Relaxed surfaces of LiSrPO4 (P31c)

Miller indices refer to the conventional cell with roughly a = 7.8 Å, c = 10.2 Å. A slab's termination, or an adsorbate's site, needn't be the most stable one. Unless it was free, the lattice is the bulk crystal's, which may come from another functional.

A (11-20) slab (18 Li, 72 O, 18 P and 18 Sr atoms), relaxed in r2SCAN with the first 48 atoms held:
126
Lattice="10.1712 0 0 0 13.4232 0 0 0 27.1275" pbc="T T F"
Li 7.781 6.553 11.45
Li 2.695 6.87 11.45
Sr 4.953 3.531 11.575
Sr 10.039 9.892 11.575
Sr 10.039 3.59 11.678
Sr 4.953 9.833 11.678
O 4.656 0.767 12.439
O 9.742 12.656 12.439
O 6.625 5.34 12.527
O 1.54 8.084 12.527
O 3.269 5.365 12.553
O 8.355 8.058 12.553
Li 2.695 1.344 12.723
Li 7.781 12.079 12.723
Li 7.781 1.503 12.998
Li 2.695 11.921 12.998
O 6.625 3.041 13.511
O 3.269 3.052 13.475
O 1.54 10.382 13.511
O 8.355 10.371 13.475
O 9.742 1.46 13.639
O 4.656 11.963 13.639
P 0.101 0 13.682
O 1.657 0 13.682
P 5.187 0 13.682
O 6.742 0 13.682
O 1.181 4.474 13.682
P 2.716 4.474 13.682
P 7.171 4.474 13.682
O 8.704 4.474 13.682
P 2.085 8.949 13.682
O 3.619 8.949 13.682
O 6.267 8.949 13.682
P 7.802 8.949 13.682
Sr 10.039 6.652 13.919
Sr 4.953 6.771 13.919
O 4.656 0.693 14.968
O 3.269 5.007 15.017
O 6.625 5.042 15.009
O 1.54 8.381 15.009
O 8.355 8.417 15.017
O 9.742 12.73 14.968
Li 2.695 0.159 15.325
Li 7.781 13.265 15.325
Sr 10.039 3.181 15.45
Sr 4.953 10.243 15.45
Sr 4.953 3.121 15.553
Sr 10.039 10.302 15.553
Sr 10.019 3.37 7.997
Sr 4.933 10.053 7.997
O 1.371 1.525 8.633
O 8.484 1.523 8.633
O 9.754 5.82 8.577
O 4.668 7.603 8.577
O 3.398 11.9 8.633
O 6.456 11.899 8.633
Li 7.922 5.416 9.193
Li 2.836 8.008 9.193
Li 2.76 5.113 9.481
Li 7.845 8.31 9.481
O 1.554 3.722 9.726
O 8.283 3.72 9.712
O 4.619 5.344 9.73
O 9.704 8.079 9.73
O 3.197 9.703 9.712
O 6.639 9.701 9.726
P 2.052 2.229 9.819
O 3.564 2.192 9.838
P 7.803 2.232 9.822
P 0.093 6.651 9.786
O 1.658 6.673 9.788
P 5.179 6.772 9.786
O 6.744 6.75 9.788
P 2.717 11.191 9.822
P 7.138 11.194 9.819
O 8.65 11.231 9.838
O 6.295 2.148 9.866
O 1.209 11.275 9.866
Sr 4.919 0.086 10.044
Sr 10.004 13.337 10.044
O 1.478 1.658 11.135
O 8.421 1.688 11.13
O 9.735 5.983 11.089
O 4.65 7.44 11.089
O 3.335 11.735 11.13
O 6.563 11.766 11.135
O 9.878 5.822 16.299
O 4.793 7.602 16.299
O 8.409 1.343 16.367
O 1.486 1.383 16.359
O 6.571 12.04 16.359
O 3.324 12.08 16.367
Li 7.738 5.287 16.609
Li 2.653 8.136 16.609
Li 2.63 5.151 16.782
Li 7.716 8.272 16.782
O 8.356 3.628 17.342
O 3.271 9.796 17.342
O 1.538 3.663 17.396
O 6.624 9.76 17.396
O 3.572 2.148 17.524
O 6.299 2.15 17.475
P 7.812 2.176 17.524
P 2.726 11.247 17.524
O 1.214 11.273 17.475
O 8.658 11.276 17.524
Sr 4.956 0.106 17.647
P 2.059 2.196 17.551
O 4.43 5.472 17.592
P 0.114 6.62 17.564
O 6.749 6.663 17.624
O 1.663 6.76 17.624
P 5.2 6.804 17.564
O 9.516 7.952 17.592
P 7.145 11.228 17.551
Sr 10.041 13.317 17.647
O 1.404 1.656 18.841
O 8.43 1.654 18.839
O 9.795 5.872 18.85
Li 3.142 6.44 18.78
Li 8.228 6.984 18.78
O 4.709 7.551 18.85
O 3.345 11.769 18.839
O 6.489 11.768 18.841
Sr 9.984 3.514 19.214
Sr 4.898 9.909 19.214

A (10-10) slab (12 Li, 48 O, 12 P and 12 Sr atoms), relaxed in r2SCAN with the first 34 atoms held:
84
Lattice="7.7499 0 0 0 10.1712 0 0 0 28.9417" pbc="T T F"
O 3.875 1.181 12.234
P 3.875 2.716 12.234
P 3.875 7.171 12.234
O 3.875 8.704 12.234
O 5.21 3.269 12.766
O 5.202 6.625 12.802
Li 7.066 2.695 12.968
O 7.707 4.656 13.011
O 2.746 3.269 13.124
O 2.719 6.625 13.099
Li 6.791 7.781 13.127
O 6.507 9.742 13.704
O 1.286 9.742 13.778
Li 1.643 7.781 14.312
Sr 4.112 10.039 14.412
P 0 0.101 14.471
O 0 1.657 14.471
Sr 4.112 4.953 14.53
P 0 5.187 14.471
O 0 6.742 14.471
Li 1.643 2.695 14.63
O 1.286 4.656 15.164
O 6.507 4.656 15.238
O 2.719 1.54 15.843
Li 6.791 2.695 15.815
O 2.746 8.355 15.818
O 7.707 9.742 15.931
Li 7.066 7.781 15.973
O 5.202 1.54 16.14
O 5.21 8.355 16.176
P 3.875 2.085 16.708
O 3.875 3.619 16.708
O 3.875 6.267 16.708
P 3.875 7.802 16.708
O 3.673 7.169 7.943
Sr 1.619 9.631 8.062
Li 6.321 3.653 8.401
P 3.731 5.761 8.404
O 5.052 5.064 8.48
O 2.505 4.974 8.624
O 7.162 8.684 8.928
O 6.438 1.792 8.969
O 1.211 1.561 9.274
O 3.445 10.099 9.415
Li 3.151 1.816 9.489
Li 3.421 8.188 9.653
P 7.65 2.158 9.842
O 7.687 3.698 9.858
O 1.578 8.115 9.955
O 7.536 6.379 10.083
P 0.045 7.875 10.074
Sr 5.549 10.138 10.652
O 3.669 3.234 10.787
O 3.791 6.584 10.783
Sr 1.693 5.004 11.13
Sr 5.857 4.987 11.065
O 7.487 1.613 11.279
O 7.349 8.503 11.409
Sr 1.771 10.134 11.466
O 7.349 3.418 17.533
Sr 1.771 5.048 17.476
O 7.487 6.698 17.663
Sr 1.693 10.09 17.811
Sr 5.857 10.072 17.876
O 3.791 1.498 18.159
O 3.669 8.319 18.155
Sr 5.549 5.052 18.289
O 7.536 1.294 18.858
P 0.045 2.789 18.868
O 1.578 3.03 18.987
P 7.65 7.244 19.1
O 7.687 8.784 19.084
Li 3.421 3.102 19.289
O 3.445 5.013 19.527
Li 3.151 6.901 19.453
O 1.211 6.647 19.667
O 7.162 3.598 20.014
O 6.438 6.877 19.973
O 2.505 10.059 20.318
P 3.731 0.675 20.537
Li 6.321 8.738 20.541
O 5.052 10.149 20.462
Sr 1.619 4.545 20.879
O 3.673 2.083 20.999

A (10-11) slab (12 Li, 48 O, 12 P and 12 Sr atoms), relaxed in r2SCAN with the first 35 atoms held:
84
Lattice="7.7499 0 0 3.8749 12.186 0 0 0 26.4092" pbc="T T F"
O 1.327 2.753 11.21
O 5.202 8.855 11.195
O 6.594 2.589 11.458
Sr 9.518 6.627 11.536
Li 6.791 9.999 11.56
Sr 0.237 0.405 11.732
P 3.875 0.633 11.811
O 7.75 4.801 11.881
Sr 5.745 6.402 11.878
P 3.875 8.998 11.97
Li 2.916 3.538 12.118
O 9.036 11.994 12.097
O 6.507 11.953 12.159
O 3.875 1.931 12.667
O 3.875 10.278 12.814
O 3.703 7.753 12.866
Li 5.518 2.885 13.107
O 7.75 7.011 13.339
O 7.543 9.537 13.302
O 5.161 4.816 13.741
O 2.632 4.857 13.679
P 7.75 8.292 14.185
O 7.75 0.302 14.273
Sr 9.62 10.905 14.287
Sr 7.986 4.715 14.434
Li 3.191 1.971 14.494
P 3.875 4.878 14.612
Sr 5.643 10.679 14.629
O 6.621 2.535 14.68
Li 3.191 7.87 14.787
O 9.085 8.461 14.934
O 1.335 2.338 14.979
O 3.703 0.158 15.141
P 7.75 1.583 15.119
O 6.621 8.264 15.233
O 7.546 1.194 7.758
O 3.943 10.778 7.795
O 6.551 8.4 8.26
O 9.112 8.686 8.447
Sr 3.84 8.471 8.629
P 3.87 12.064 8.558
Sr 1.803 2.474 8.76
O 3.854 3.841 8.754
Li 6.767 6.529 8.782
Sr 5.669 2.172 9.117
O 2.696 6.092 9.17
P 7.772 8.668 9.155
O 1.307 0.141 9.385
O 5.177 5.94 9.374
O 7.587 3.814 9.522
P 3.854 5.175 9.549
Li 6.83 11.59 9.504
O 10.495 12.052 9.646
O 7.641 10.031 9.927
O 7.702 7.498 10.222
O 3.811 1.013 10.308
Li 9.424 10.61 10.356
P 7.748 3.528 11.02
O 10.456 9.03 10.978
O 3.737 4.873 11.074
O 3.885 6.162 15.496
O 3.805 3.639 15.581
O 3.775 9.573 15.853
Li 5.562 6.961 16.21
O 7.566 1.281 16.641
O 6.614 5.31 16.563
P 7.77 12.098 16.663
O 9.098 5.118 16.773
O 9.09 11.324 16.835
Li 2.696 6.396 16.926
Sr 5.694 3.004 16.98
O 6.645 11.16 17.163
Sr 1.901 2.78 17.299
Sr 8.072 8.739 17.304
P 3.866 9.118 17.341
Li 10.799 11.773 17.345
O 3.894 1.253 17.435
P 7.773 5.286 17.611
O 2.728 8.121 17.61
O 5.263 8.515 17.629
O 3.76 10.371 18.249
O 7.63 3.941 18.369
O 7.825 6.559 18.41
Li 5.571 10.352 18.406

A (11-22) slab (24 Li, 96 O, 24 P and 24 Sr atoms), relaxed in r2SCAN with the first 74 atoms held:
168
Lattice="12.7873 0 0 0 13.4232 0 0 0 28.8551" pbc="T T F"
O 2.029 8.381 11.908
O 8.423 11.754 11.908
O 12.42 1.46 12.012
O 6.026 5.252 12.012
O 10.658 8.058 11.989
O 4.265 12.076 11.989
Sr 6.432 0.059 12.055
Sr 0.038 6.652 12.055
Li 3.911 8.055 12.472
Li 10.305 12.079 12.472
Li 10.471 1.503 12.69
O 5.227 2.237 12.675
O 11.62 4.474 12.675
Li 4.078 5.209 12.69
O 4.824 9.763 12.723
O 11.217 10.371 12.723
O 2.873 1.372 13.016
O 9.267 5.34 13.016
O 6.831 7.404 13.069
O 0.438 12.73 13.069
P 10.903 8.949 13.222
P 4.509 11.186 13.222
Sr 0.966 3.181 13.273
Sr 7.36 3.531 13.273
Sr 7.422 9.833 13.354
Sr 1.028 10.302 13.354
P 4.007 2.237 13.605
P 10.4 4.474 13.605
O 9.863 3.041 13.799
O 3.469 3.67 13.799
O 10.06 0 13.864
O 3.666 6.712 13.864
O 12.152 8.417 13.949
O 5.758 11.718 13.949
O 7.647 0.767 14.14
O 1.254 5.944 14.14
O 9.682 8.949 14.152
O 3.288 11.186 14.152
Li 5.488 6.87 14.542
Li 11.882 13.265 14.542
P 8.823 0 14.807
P 2.429 6.712 14.807
O 4.377 1.669 14.991
O 10.771 5.042 14.991
O 0.22 1.347 15.071
O 6.613 5.365 15.071
Sr 8.78 6.771 15.137
O 1.981 8.172 15.094
O 8.375 11.963 15.094
Sr 2.387 13.364 15.137
Li 6.26 1.344 15.554
Li 12.653 5.368 15.554
O 7.172 3.052 15.805
O 0.778 3.66 15.805
Li 0.033 8.214 15.773
O 7.575 8.949 15.757
O 1.182 11.186 15.757
Li 6.426 11.921 15.773
O 5.221 8.084 16.098
O 11.615 12.051 16.098
O 9.18 0.693 16.151
O 2.786 6.019 16.151
P 0.464 2.237 16.304
P 6.858 4.474 16.304
Sr 9.77 3.121 16.436
Sr 3.377 3.59 16.436
Sr 3.315 9.892 16.355
Sr 9.708 10.243 16.355
P 6.355 8.949 16.687
P 12.749 11.186 16.687
O 6.015 0 16.947
O 12.408 6.712 16.947
O 12.211 9.753 16.881
O 5.818 10.382 16.881
O 5.185 0.463 7.985
O 11.578 6.249 7.985
O 2.588 0.278 8.175
O 8.982 6.434 8.175
Li 6.853 0.02 8.532
Li 0.459 6.692 8.532
O 8.38 1.159 8.807
O 1.986 5.553 8.807
P 10.362 6.739 8.752
P 3.969 13.395 8.752
O 10.354 8.261 9.043
O 3.96 11.874 9.043
Sr 4.048 6.738 9.196
Sr 10.442 13.397 9.196
O 2.412 3.118 9.465
O 8.806 3.594 9.465
Li 2.057 1.32 9.593
Li 8.451 5.392 9.593
Li 8.434 8.174 9.613
O 3.031 8.814 9.616
O 9.424 11.321 9.616
Li 2.04 11.961 9.613
O 0.595 8.068 9.893
O 6.989 12.067 9.893
P 8.516 2.186 9.952
P 2.122 4.525 9.952
O 4.031 0.724 10.162
O 10.424 5.988 10.162
Sr 4.884 2.904 10.304
Sr 11.278 3.807 10.304
Sr 11.467 9.875 10.274
Sr 5.073 10.26 10.274
P 1.752 8.913 10.477
P 8.146 11.222 10.477
O 7.652 9.758 10.563
O 1.258 10.376 10.563
O 9.794 1.737 10.75
O 3.401 4.975 10.75
O 7.674 6.723 10.769
O 1.281 13.412 10.769
O 7.264 2.155 10.852
O 0.871 4.557 10.852
O 5.297 7.478 11.055
O 11.69 12.657 11.055
Li 3.043 0.074 11.643
Li 9.437 6.638 11.643
P 0.085 0.003 11.747
P 6.478 6.708 11.747
O 1.766 1.672 16.914
O 8.159 5.04 16.914
O 9.965 7.422 17.241
O 3.571 12.713 17.241
O 12.068 2.202 17.271
O 5.674 4.51 17.271
P 4.802 0.006 17.893
P 11.196 6.706 17.893
Sr 10.658 0.096 18.127
Sr 4.264 6.616 18.127
O 6.75 8.373 18.065
O 0.356 11.762 18.065
O 4.362 1.468 18.225
O 10.756 5.244 18.225
O 2.325 8.143 18.17
O 8.719 11.992 18.17
Li 8.642 8.191 18.462
Li 2.249 11.944 18.462
Li 2.477 1.639 18.63
O 9.686 2.335 18.645
O 3.292 4.376 18.645
Li 8.871 5.072 18.63
O 9.558 9.724 18.793
O 3.164 10.411 18.793
Li 0.896 6.833 18.924
Li 7.289 13.302 18.924
O 11.65 7.4 19.183
O 5.256 12.734 19.183
P 2.723 9.032 19.395
P 9.117 11.103 19.395
Sr 12.053 9.771 19.574
Sr 5.66 10.364 19.574
O 1.526 2.815 19.656
Sr 5.527 3.086 19.736
Sr 11.921 3.626 19.736
O 7.919 3.897 19.656
P 8.765 2.603 19.907
P 2.372 4.108 19.907
O 7.72 1.469 19.979
O 1.326 5.243 19.979
O 4.025 8.426 19.964
O 10.419 11.708 19.964
O 1.533 9.19 20.312
O 7.926 10.945 20.312
O 9.785 2.803 21.014
O 3.391 3.908 21.014
